Relaxed point defects in Y5Si3 (P63/mcm)

Each is one defect in a periodic cell, named by the atoms that it adds and removes. Nearby atoms may have rearranged, and its site needn't be the most stable one. Unless it was free, the lattice is the bulk crystal's, which may come from another functional.

One interstitial C atom (CSi24Y40), relaxed in r2SCAN with the lattice free:
65
Lattice="-8.4513 0 6.4225 0.002 0 -12.8423 0.0041 -14.6374 -25.6847" pbc="T T T"
Y -1.02 -12.861 -30.535
Y -4.182 -12.175 -28.917
Y -7.455 -12.928 -27.44
Si -1.657 -11.746 -27.321
Y -4.219 -12.199 -25.706
Y -0.016 -9.79 -25.701
Si -6.781 -11.746 -24.091
Si -2.559 -10.2 -24.092
Y -5.247 -9.099 -24.095
Y -0.983 -12.928 -23.973
Y -4.256 -12.175 -22.495
Y -8.444 -9.768 -22.495
Y -7.418 -12.861 -20.877
Si -1.682 -11.715 -20.907
Si -5.89 -10.203 -20.865
Y -3.196 -9.1 -20.872
Y -6.287 -7.318 -20.88
Si -0.888 -7.318 -20.851
Y -4.22 -12.264 -19.285
Si -6.757 -11.715 -17.663
Si -2.55 -10.203 -17.705
Y -5.244 -9.1 -17.698
Si -7.551 -7.318 -17.719
Y -2.153 -7.318 -17.69
Y -5.244 -5.536 -17.698
Si -2.55 -4.433 -17.705
Y -8.445 -9.707 -16.074
Si -5.881 -10.2 -14.478
Y -3.193 -9.099 -14.475
Y -6.273 -7.318 -14.455
Si -0.89 -7.318 -14.462
Y -3.193 -5.538 -14.475
Si -5.881 -4.437 -14.478
Si -1.659 -2.89 -14.479
Y -8.424 -9.79 -12.869
Y -8.424 -4.846 -12.869
Y -0.018 -4.846 -12.859
Y -4.221 -2.438 -12.864
Si -7.552 -7.318 -11.266
Y -2.169 -7.318 -11.273
Y -5.249 -5.538 -11.252
Si -2.561 -4.437 -11.249
Si -6.783 -2.89 -11.249
Y -0.985 -1.709 -11.13
Y -8.446 -4.869 -9.653
Y -4.258 -2.462 -9.653
Y -1.966 0 -8.191
Si -1.684 -2.922 -8.064
Si -5.117 0 -8.095
Y -3.198 -5.536 -8.029
Si -5.892 -4.433 -8.023
Y -7.42 -1.776 -8.035
Y -4.222 -2.372 -6.443
Y -1.024 -1.776 -4.85
Si -6.759 -2.922 -4.821
Si -3.327 0 -4.79
Y -6.477 0 -4.694
Y -8.448 -4.93 -3.231
Y -4.186 -2.462 -3.233
C -8.448 0 -3.231
Y -7.459 -1.709 -1.755
Si -5.071 0 -1.647
Y -2.044 0 -1.617
Y -6.402 0 1.574
Si -3.374 0 1.604
